Relaxed structures from a DFT study of gaseous GeBr3I; name: tribromoiodogermane

They can include metastable forms and fragments. An ion may have rearranged or come apart. Learned potentials proposed many of the starting structures.

The neutral form of GeBr3I (3 Br, 1 Ge and 1 I atoms, singlet), relaxed in ωB97X-D3(BJ):
5
pbc="F F F"
Ge 0.02 -0.002 -0.007
Br 0.585 -2.196 0.102
Br 0.139 0.67 -2.17
Br 1.507 1.196 1.216
I -2.252 0.332 0.86

The cation of GeBr3I (3 Br, 1 Ge and 1 I atoms, charge +1, doublet), relaxed in ωB97X-D3(BJ):
5
pbc="F F F"
Ge 0.209 0.181 -0.088
Br 0.104 -2.118 -0.032
Br 0.165 1.038 -2.13
Br 1.633 1.061 1.363
I -2.111 -0.162 0.888

The anion of GeBr3I (3 Br, 1 Ge and 1 I atoms, charge -1, doublet), relaxed in ωB97X-D3(BJ):
5
pbc="F F F"
Ge 0.073 -0.187 -0.001
Br -2.047 0.586 -0.76
Br 1.263 1.86 0.265
Br 1.069 -1.119 -2.049
I -0.358 -1.14 2.546
